Relaxed structures: amorphous Nb2Ti2O9 on 4H-SiC

The learned potential PET-MAD made the insulator by melting and quenching. DFT then relaxed each cell, the stacks only partly.

A periodic stack with two interfaces, and hydrogen caps where the channel is cut (C120H24Nb14O75Si120Ti14), relaxed in r2SCAN:
367
Lattice="9.2284 5.328 0 -9.2284 5.328 0 0 0 47.9407" pbc="T T T"
Si 1.578 2.689 0.005
Si -3.04 5.343 0.002
Si 0.007 5.303 0.011
Si 3.048 5.332 0.014
Si -6.15 5.362 -0.001
Si 6.175 5.37 -0.004
Si -4.598 7.972 0.019
Si -1.557 7.999 0.005
Si 1.565 8.004 0.042
Si 4.619 7.983 0.026
C 0.006 1.791 0.544
C -4.607 4.449 0.577
C 4.625 4.449 0.564
C -7.693 4.46 0.596
C 7.704 4.455 0.589
C 0.006 7.109 0.577
C 3.084 7.106 0.646
C -3.07 1.794 0.662
C 3.087 1.79 0.659
C -1.531 4.448 0.655
C 1.537 4.441 0.667
C -3.07 7.106 0.66
Si -3.074 1.78 2.528
Si 0.001 1.777 2.485
Si 3.078 1.779 2.527
Si -7.694 4.446 2.504
Si -4.611 4.441 2.499
Si -1.537 4.439 2.524
Si 1.537 4.437 2.53
Si 4.617 4.44 2.495
Si 7.695 4.443 2.498
Si -3.076 7.102 2.527
Si 0 7.102 2.502
Si 3.079 7.102 2.526
C -1.538 0.888 3.142
C 1.538 0.888 3.142
C -6.152 3.552 3.142
C -3.076 3.552 3.142
C 0 3.552 3.142
C 3.076 3.552 3.142
C 6.152 3.552 3.142
C -4.614 6.216 3.142
C -1.538 6.216 3.142
C 1.538 6.216 3.142
C 4.614 6.216 3.142
C 0 8.88 3.142
Si -1.538 0.888 5.036
Si 1.538 0.888 5.036
Si -6.152 3.552 5.036
Si -3.076 3.552 5.036
Si 0 3.552 5.036
Si 3.076 3.552 5.036
Si 6.152 3.552 5.036
Si -4.614 6.216 5.036
Si -1.538 6.216 5.036
Si 1.538 6.216 5.036
Si 4.614 6.216 5.036
Si 0 8.88 5.036
C -3.076 1.776 5.666
C 0 1.776 5.666
C 3.076 1.776 5.666
C -7.69 4.44 5.666
C -4.614 4.44 5.666
C -1.538 4.44 5.666
C 1.538 4.44 5.666
C 4.614 4.44 5.666
C 7.69 4.44 5.666
C -3.076 7.104 5.666
C 0 7.104 5.666
C 3.076 7.104 5.666
Si -3.076 1.776 7.554
Si 0 1.776 7.554
Si 3.076 1.776 7.554
Si -7.69 4.44 7.554
Si -4.614 4.44 7.554
Si -1.538 4.44 7.554
Si 1.538 4.44 7.554
Si 4.614 4.44 7.554
Si 7.69 4.44 7.554
Si -3.076 7.104 7.554
Si 0 7.104 7.554
Si 3.076 7.104 7.554
C 0 0 8.178
C -4.614 2.664 8.178
C -1.538 2.664 8.178
C 1.538 2.664 8.178
C 4.614 2.664 8.178
C -6.152 5.328 8.178
C -3.076 5.328 8.178
C 0 5.328 8.178
C 3.076 5.328 8.178
C 6.152 5.328 8.178
C -1.538 7.992 8.178
C 1.538 7.992 8.178
Si 0 0 10.071
Si -4.614 2.664 10.071
Si -1.538 2.664 10.071
Si 1.538 2.664 10.071
Si 4.614 2.664 10.071
Si -6.152 5.328 10.071
Si -3.076 5.328 10.071
Si 0 5.328 10.071
Si 3.076 5.328 10.071
Si 6.152 5.328 10.071
Si -1.538 7.992 10.071
Si 1.538 7.992 10.071
C -3.076 1.776 10.702
C 0 1.776 10.702
C 3.076 1.776 10.702
C -7.69 4.44 10.702
C -4.614 4.44 10.702
C -1.538 4.44 10.702
C 1.538 4.44 10.702
C 4.614 4.44 10.702
C 7.69 4.44 10.702
C -3.076 7.104 10.702
C 0 7.104 10.702
C 3.076 7.104 10.702
H -3.076 1.776 11.772
H 0 1.776 11.772
H 3.076 1.776 11.772
H -7.69 4.44 11.772
H -4.614 4.44 11.772
H -1.538 4.44 11.772
H 1.538 4.44 11.772
H 4.614 4.44 11.772
H 7.69 4.44 11.772
H -3.076 7.104 11.772
H 0 7.104 11.772
H 3.076 7.104 11.772
H -3.076 1.776 15.632
H 0 1.776 15.632
H 3.076 1.776 15.632
H -7.69 4.44 15.632
H -4.614 4.44 15.632
H -1.538 4.44 15.632
H 1.538 4.44 15.632
H 4.614 4.44 15.632
H 7.69 4.44 15.632
H -3.076 7.104 15.632
H 0 7.104 15.632
H 3.076 7.104 15.632
C -3.076 1.776 16.702
C 0 1.776 16.702
C 3.076 1.776 16.702
C -7.69 4.44 16.702
C -4.614 4.44 16.702
C -1.538 4.44 16.702
C 1.538 4.44 16.702
C 4.614 4.44 16.702
C 7.69 4.44 16.702
C -3.076 7.104 16.702
C 0 7.104 16.702
C 3.076 7.104 16.702
Si 0 0 17.333
Si -4.614 2.664 17.333
Si -1.538 2.664 17.333
Si 1.538 2.664 17.333
Si 4.614 2.664 17.333
Si -6.152 5.328 17.333
Si -3.076 5.328 17.333
Si 0 5.328 17.333
Si 3.076 5.328 17.333
Si 6.152 5.328 17.333
Si -1.538 7.992 17.333
Si 1.538 7.992 17.333
C 0 0 19.227
C -4.614 2.664 19.227
C -1.538 2.664 19.227
C 1.538 2.664 19.227
C 4.614 2.664 19.227
C -6.152 5.328 19.227
C -3.076 5.328 19.227
C 0 5.328 19.227
C 3.076 5.328 19.227
C 6.152 5.328 19.227
C -1.538 7.992 19.227
C 1.538 7.992 19.227
Si -3.076 1.776 19.85
Si 0 1.776 19.85
Si 3.076 1.776 19.85
Si -7.69 4.44 19.85
Si -4.614 4.44 19.85
Si -1.538 4.44 19.85
Si 1.538 4.44 19.85
Si 4.614 4.44 19.85
Si 7.69 4.44 19.85
Si -3.076 7.104 19.85
Si 0 7.104 19.85
Si 3.076 7.104 19.85
C -3.076 1.776 21.738
C 0 1.776 21.738
C 3.076 1.776 21.738
C -7.69 4.44 21.738
C -4.614 4.44 21.738
C -1.538 4.44 21.738
C 1.538 4.44 21.738
C 4.614 4.44 21.738
C 7.69 4.44 21.738
C -3.076 7.104 21.738
C 0 7.104 21.738
C 3.076 7.104 21.738
Si -1.538 0.888 22.369
Si 1.538 0.888 22.369
Si -6.152 3.552 22.369
Si -3.076 3.552 22.369
Si 0 3.552 22.369
Si 3.076 3.552 22.369
Si 6.152 3.552 22.369
Si -4.614 6.216 22.369
Si -1.538 6.216 22.369
Si 1.538 6.216 22.369
Si 4.614 6.216 22.369
Si 0 8.88 22.369
C -1.538 0.888 24.262
C 1.538 0.888 24.262
C -6.152 3.552 24.262
C -3.076 3.552 24.262
C 0 3.552 24.262
C 3.076 3.552 24.262
C 6.152 3.552 24.262
C -4.614 6.216 24.262
C -1.538 6.216 24.262
C 1.538 6.216 24.262
C 4.614 6.216 24.262
C 0 8.88 24.262
Si -3.068 1.774 24.893
Si 0.001 1.773 24.882
Si -4.614 4.431 24.872
Si -1.536 4.439 24.909
Si 1.537 4.434 24.901
Si 4.612 4.435 24.893
Si 7.685 4.44 24.911
Si -6.148 7.104 24.874
Si -3.081 7.094 24.908
Si -0.006 7.105 24.908
Si 3.076 7.107 24.882
Si 1.531 9.763 24.909
C 0.008 1.767 26.748
C -4.62 4.403 26.731
C -6.143 7.091 26.741
C -3.051 1.771 26.78
C -1.532 4.434 26.818
C 1.536 4.42 26.812
C 4.6 4.426 26.786
C 7.665 4.435 26.82
C -3.097 7.068 26.812
C -0.02 7.107 26.808
C 3.074 7.104 26.754
C 1.516 9.757 26.827
Si -6.136 5.305 27.338
Si 1.552 2.615 27.376
Si -1.502 2.653 27.411
Si -3.108 5.266 27.428
Si 0.001 5.33 27.438
Si 3.07 5.34 27.367
Si 6.117 5.336 27.427
Si 9.199 5.341 27.434
Si -4.63 7.973 27.415
Si -1.578 7.981 27.428
Si 1.537 7.971 27.43
Si 4.629 7.969 27.367
O 1.619 2.404 29.024
O -3.232 5.043 29.037
O -6.001 5.355 28.953
O 3.055 5.501 29.021
O 4.705 7.878 29.009
O -0.163 0.195 29.058
O -1.326 2.599 29.056
O 4.526 2.623 29.086
O 0.125 5.409 29.076
O 5.895 5.358 29.064
O 1.554 7.824 29.067
O -1.786 8.009 29.061
Ti -6.248 6.84 30.074
Ti 1.209 6.386 30.163
Nb -0.252 1.658 30.349
Nb 4.456 5.978 30.351
Nb -4.118 4.045 30.46
Nb -3.027 8.337 30.487
O -7.788 6.142 31.021
O -3.344 6.837 31.213
O 4.391 7.481 31.337
O 0.45 3.283 31.351
O 5.292 4.665 31.424
O -5.42 5.239 31.369
O 2.495 5.374 31.401
O 3.217 2.662 31.499
O -2.779 3.837 31.471
O 0.289 7.115 31.462
O -1.432 1.03 31.612
O -1.683 8.831 31.884
Nb 1.894 3.798 32.355
Ti -6.787 5.456 32.589
O 1.698 9.189 32.743
Ti 7.155 5.054 32.872
Ti 0.09 8.339 32.899
O 1.574 1.795 33.456
O -0.667 9.937 33.783
O 1.055 4.591 33.891
O 3.53 3.527 34.01
O -5.665 5.745 34.094
O 5.848 5.224 34.216
O 0.383 7.219 34.241
Ti 2.847 1.895 34.706
Ti 4.311 4.817 35.055
O 3.063 6.149 35.093
Ti 1.268 5.882 35.173
O 2.417 1.785 36.505
O 4.266 3.957 36.703
O 1.547 4.416 36.681
O 0.32 6.551 36.804
Ti 2.927 3.078 37.597
Nb 0.61 5.327 38.123
O 1.699 3.724 39.008
O -1.014 4.754 38.993
O -5.488 7.421 39.022
O 1.549 6.093 39.566
Ti -1.371 4.259 40.741
Nb 1.851 4.518 40.794
Ti -5.632 7.049 40.766
O -1.413 2.468 40.992
O 2.139 2.658 41.267
O -5.488 5.344 41.48
O -4.301 2.721 41.612
O 0.196 4.732 41.601
O -2.728 4.973 41.645
O 4.816 2.793 41.661
O 6.26 5.17 41.684
O 3.347 5.098 41.765
Ti -1.636 1.047 42.083
O -0.15 0.154 42.261
Nb -4.339 4.19 42.478
Nb 4.921 4.354 42.661
O -5.81 3.454 43.822
O 4.913 6.064 43.935
O -1.571 1.149 44.004
O 1.741 6.13 44.019
O -3.16 8.758 43.98
O 0.512 8.922 43.995
O 1.684 1.04 44.13
O -2.956 3.488 44.118
O 3.098 3.485 44.143
O 0.059 3.799 44.249
O -1.712 6.059 44.162
O -4.555 6.34 44.193
Nb 0.138 0.137 44.258
Nb 1.989 7.911 44.514
Nb 1.72 4.417 45
Nb -2.913 7.203 44.998
Ti -1.492 4.407 45.051
Ti -5.984 6.933 45.124
Nb 5.898 7.057 45.095
O -0.002 0.019 46.189
O -1.739 2.809 46.293
O 1.794 2.783 46.303
O 0.016 5.11 46.318
O 2.841 5.316 46.337
O -2.849 5.422 46.311
O -6.187 5.54 46.316
O 6.247 5.599 46.313
O -4.563 7.771 46.31
O 4.651 7.836 46.318
O -1.731 7.97 46.315
O 1.711 8.032 46.343
Si 0.001 0.011 47.854
Si -1.559 2.696 47.936

A periodic stack with two interfaces, and hydrogen caps where the channel is cut (C120H24Nb14O75Si120Ti14), relaxed in r2SCAN:
367
Lattice="9.2284 5.328 0 -9.2284 5.328 0 0 0 45.5715" pbc="T T T"
Si -1.511 2.67 0.037
Si 1.533 2.672 0.016
Si 4.588 2.665 0.026
Si -6.16 5.314 0.01
Si -3.048 5.339 0
Si 0.019 5.316 0.039
Si 1.55 7.959 -0.001
C -3.051 1.778 0.63
C 0.01 1.767 0.62
C -1.527 4.44 0.648
C -4.604 4.463 0.621
C 4.628 4.455 0.596
C -6.169 7.09 0.63
C -3.087 7.11 0.613
C 0.012 7.093 0.641
C 3.116 7.111 0.592
C -1.532 9.749 0.592
C 1.516 9.757 0.559
C 1.554 4.44 0.657
Si -3.072 1.775 2.516
Si 0.003 1.772 2.511
Si -4.611 4.446 2.512
Si -1.536 4.438 2.525
Si 1.541 4.439 2.526
Si 4.618 4.445 2.504
Si -6.157 7.099 2.517
Si -3.08 7.104 2.51
Si 0.002 7.102 2.519
Si 3.086 7.103 2.501
Si -1.535 9.763 2.496
Si 1.528 9.766 2.49
C -1.538 0.888 3.142
C 1.538 0.888 3.142
C -6.152 3.552 3.142
C -3.076 3.552 3.142
C 0 3.552 3.142
C 3.076 3.552 3.142
C 6.152 3.552 3.142
C -4.614 6.216 3.142
C -1.538 6.216 3.142
C 1.538 6.216 3.142
C 4.614 6.216 3.142
C 0 8.88 3.142
Si -1.538 0.888 5.036
Si 1.538 0.888 5.036
Si -6.152 3.552 5.036
Si -3.076 3.552 5.036
Si 0 3.552 5.036
Si 3.076 3.552 5.036
Si 6.152 3.552 5.036
Si -4.614 6.216 5.036
Si -1.538 6.216 5.036
Si 1.538 6.216 5.036
Si 4.614 6.216 5.036
Si 0 8.88 5.036
C -3.076 1.776 5.666
C 0 1.776 5.666
C 3.076 1.776 5.666
C -7.69 4.44 5.666
C -4.614 4.44 5.666
C -1.538 4.44 5.666
C 1.538 4.44 5.666
C 4.614 4.44 5.666
C 7.69 4.44 5.666
C -3.076 7.104 5.666
C 0 7.104 5.666
C 3.076 7.104 5.666
Si -3.076 1.776 7.554
Si 0 1.776 7.554
Si 3.076 1.776 7.554
Si -7.69 4.44 7.554
Si -4.614 4.44 7.554
Si -1.538 4.44 7.554
Si 1.538 4.44 7.554
Si 4.614 4.44 7.554
Si 7.69 4.44 7.554
Si -3.076 7.104 7.554
Si 0 7.104 7.554
Si 3.076 7.104 7.554
C 0 0 8.178
C -4.614 2.664 8.178
C -1.538 2.664 8.178
C 1.538 2.664 8.178
C 4.614 2.664 8.178
C -6.152 5.328 8.178
C -3.076 5.328 8.178
C 0 5.328 8.178
C 3.076 5.328 8.178
C 6.152 5.328 8.178
C -1.538 7.992 8.178
C 1.538 7.992 8.178
Si 0 0 10.071
Si -4.614 2.664 10.071
Si -1.538 2.664 10.071
Si 1.538 2.664 10.071
Si 4.614 2.664 10.071
Si -6.152 5.328 10.071
Si -3.076 5.328 10.071
Si 0 5.328 10.071
Si 3.076 5.328 10.071
Si 6.152 5.328 10.071
Si -1.538 7.992 10.071
Si 1.538 7.992 10.071
C -3.076 1.776 10.702
C 0 1.776 10.702
C 3.076 1.776 10.702
C -7.69 4.44 10.702
C -4.614 4.44 10.702
C -1.538 4.44 10.702
C 1.538 4.44 10.702
C 4.614 4.44 10.702
C 7.69 4.44 10.702
C -3.076 7.104 10.702
C 0 7.104 10.702
C 3.076 7.104 10.702
H -3.076 1.776 11.772
H 0 1.776 11.772
H 3.076 1.776 11.772
H -7.69 4.44 11.772
H -4.614 4.44 11.772
H -1.538 4.44 11.772
H 1.538 4.44 11.772
H 4.614 4.44 11.772
H 7.69 4.44 11.772
H -3.076 7.104 11.772
H 0 7.104 11.772
H 3.076 7.104 11.772
H -3.076 1.776 15.632
H 0 1.776 15.632
H 3.076 1.776 15.632
H -7.69 4.44 15.632
H -4.614 4.44 15.632
H -1.538 4.44 15.632
H 1.538 4.44 15.632
H 4.614 4.44 15.632
H 7.69 4.44 15.632
H -3.076 7.104 15.632
H 0 7.104 15.632
H 3.076 7.104 15.632
C -3.076 1.776 16.702
C 0 1.776 16.702
C 3.076 1.776 16.702
C -7.69 4.44 16.702
C -4.614 4.44 16.702
C -1.538 4.44 16.702
C 1.538 4.44 16.702
C 4.614 4.44 16.702
C 7.69 4.44 16.702
C -3.076 7.104 16.702
C 0 7.104 16.702
C 3.076 7.104 16.702
Si 0 0 17.333
Si -4.614 2.664 17.333
Si -1.538 2.664 17.333
Si 1.538 2.664 17.333
Si 4.614 2.664 17.333
Si -6.152 5.328 17.333
Si -3.076 5.328 17.333
Si 0 5.328 17.333
Si 3.076 5.328 17.333
Si 6.152 5.328 17.333
Si -1.538 7.992 17.333
Si 1.538 7.992 17.333
C 0 0 19.227
C -4.614 2.664 19.227
C -1.538 2.664 19.227
C 1.538 2.664 19.227
C 4.614 2.664 19.227
C -6.152 5.328 19.227
C -3.076 5.328 19.227
C 0 5.328 19.227
C 3.076 5.328 19.227
C 6.152 5.328 19.227
C -1.538 7.992 19.227
C 1.538 7.992 19.227
Si -3.076 1.776 19.85
Si 0 1.776 19.85
Si 3.076 1.776 19.85
Si -7.69 4.44 19.85
Si -4.614 4.44 19.85
Si -1.538 4.44 19.85
Si 1.538 4.44 19.85
Si 4.614 4.44 19.85
Si 7.69 4.44 19.85
Si -3.076 7.104 19.85
Si 0 7.104 19.85
Si 3.076 7.104 19.85
C -3.076 1.776 21.738
C 0 1.776 21.738
C 3.076 1.776 21.738
C -7.69 4.44 21.738
C -4.614 4.44 21.738
C -1.538 4.44 21.738
C 1.538 4.44 21.738
C 4.614 4.44 21.738
C 7.69 4.44 21.738
C -3.076 7.104 21.738
C 0 7.104 21.738
C 3.076 7.104 21.738
Si -1.538 0.888 22.369
Si 1.538 0.888 22.369
Si -6.152 3.552 22.369
Si -3.076 3.552 22.369
Si 0 3.552 22.369
Si 3.076 3.552 22.369
Si 6.152 3.552 22.369
Si -4.614 6.216 22.369
Si -1.538 6.216 22.369
Si 1.538 6.216 22.369
Si 4.614 6.216 22.369
Si 0 8.88 22.369
C -1.538 0.888 24.262
C 1.538 0.888 24.262
C -6.152 3.552 24.262
C -3.076 3.552 24.262
C 0 3.552 24.262
C 3.076 3.552 24.262
C 6.152 3.552 24.262
C -4.614 6.216 24.262
C -1.538 6.216 24.262
C 1.538 6.216 24.262
C 4.614 6.216 24.262
C 0 8.88 24.262
Si -0.006 1.765 24.9
Si 3.072 1.779 24.9
Si -7.689 4.447 24.908
Si -4.617 4.435 24.895
Si -1.53 4.448 24.915
Si 1.533 4.444 24.896
Si 4.614 4.433 24.878
Si 7.688 4.445 24.906
Si -3.076 7.096 24.889
Si -0.008 7.097 24.893
Si 3.08 7.106 24.867
Si 6.154 7.099 24.895
C 4.608 4.419 26.749
C 3.079 7.107 26.727
C -0.021 1.749 26.793
C 3.056 1.788 26.803
C -4.624 4.425 26.782
C 7.674 4.446 26.811
C -7.689 4.452 26.822
C -1.519 4.455 26.83
C 1.53 4.454 26.785
C -3.082 7.077 26.773
C -0.021 7.105 26.783
C 6.151 7.092 26.794
Si 3.082 5.333 27.34
Si 1.537 7.981 27.324
Si -1.542 2.666 27.396
Si 1.497 2.676 27.384
Si -6.141 5.341 27.436
Si -3.089 5.301 27.422
Si 6.112 5.311 27.416
Si -4.614 7.978 27.38
Si -1.559 7.991 27.382
Si 4.603 7.973 27.386
Si 0.032 5.359 27.51
Si -0.01 10.634 27.488
O 1.532 7.823 28.931
O 1.255 2.742 28.996
O -1.558 2.774 29.047
O 3.195 5.451 28.955
O 4.685 7.846 29.038
O -4.46 7.894 29.027
O -1.673 8.052 29.028
O -3.218 5.2 29.07
O 5.911 5.222 29.07
O -5.985 5.464 29.062
O -0.027 10.549 29.136
O 0.171 5.421 29.178
Ti -4.699 6.054 30.254
Nb 4.417 6.16 30.315
Nb -2.996 8.677 30.28
Nb -0.007 3.229 30.377
Ti -3.135 3.532 30.373
Nb 1.045 6.954 30.537
Ti -0.113 10.324 30.978
O -0.003 1.615 31.238
O -1.566 3.947 31.23
O 4.532 4.384 31.244
O -4.374 4.562 31.203
O 2.784 6.664 31.233
O -3.206 7.171 31.2
O 5.697 7.199 31.186
O 0.765 8.71 31.158
O 7.439 4.466 31.258
O 1.484 4.093 31.376
O -5.755 7.151 31.399
O -0.266 6.344 31.768
Nb 2.979 3.384 32.219
O 1.746 2.127 33.193
O 0.181 10.441 33.188
Ti -0.547 6.174 33.564
O -1.34 2.294 33.99
O -4.121 3.274 33.974
O 3.277 4.049 33.999
Nb 0.341 1.46 34.117
O 0.942 5.401 34.148
O 2.138 8.48 34.09
O -0.641 7.847 34.211
O -1.932 5.198 34.359
Ti 0.597 9.114 34.591
Nb -2.464 3.534 34.973
Ti -5.48 3.328 35.16
O 1.09 2.874 35.535
Nb 2.013 4.391 35.461
O -8.634 5.611 35.626
O -6.106 4.901 35.827
O 3.213 7.074 36.15
O -3.943 3.402 36.425
O 0.756 8.661 36.542
O -1.566 3.21 36.573
O 0.948 5.626 36.719
O 3.194 4.12 36.977
Nb 1.746 7.177 37.245
Nb -7.349 5.282 37.272
O 6.269 6.225 37.707
O -6.168 6.681 37.774
Nb -2.892 2.572 37.99
O 2.467 9.194 38.327
Ti 3.277 3.039 38.42
O 0.569 0.687 38.566
O 2.21 6.807 39.034
O -1.334 2.799 39.183
O -4.421 2.854 39.283
O 1.683 3.141 39.32
O 4.914 3.208 39.3
Ti 0.222 2.095 39.651
Ti 3.134 8.174 39.872
Ti 5.83 3.5 40.838
O -6.862 4.352 40.956
O 7.262 4.728 41.275
O 2.933 7.117 41.503
O -2.783 7.259 41.533
O -0.097 1.943 41.615
O 3.098 1.858 41.685
O -4.242 4.65 41.711
O 4.481 4.216 41.763
O 0.036 6.785 41.83
O -2.799 2.011 41.867
O 1.543 4.404 41.963
O -1.428 4.468 42.025
Nb -5.892 5.388 42.088
Nb 7.58 6 42.58
Nb 1.686 6.389 42.602
Ti 0.052 3.547 42.691
Ti -3.096 3.578 42.745
Ti -1.612 6.427 42.669
Ti 3.193 3.444 42.771
O 9.011 5.443 43.85
O -1.438 2.703 43.937
O 1.496 2.785 43.938
O -6.21 5.253 43.932
O -2.886 5.323 43.93
O 2.966 5.252 43.907
O 6.321 5.448 43.913
O -1.524 7.753 43.943
O 1.605 7.752 43.944
O 4.364 2.722 43.981
O -4.321 2.874 43.952
O 0.046 5.275 43.962
Si 9.2 5.336 45.489
Si -4.56 2.696 45.561
Si 3.077 5.325 45.563
Si 6.179 5.338 45.557
Si -1.529 7.958 45.565
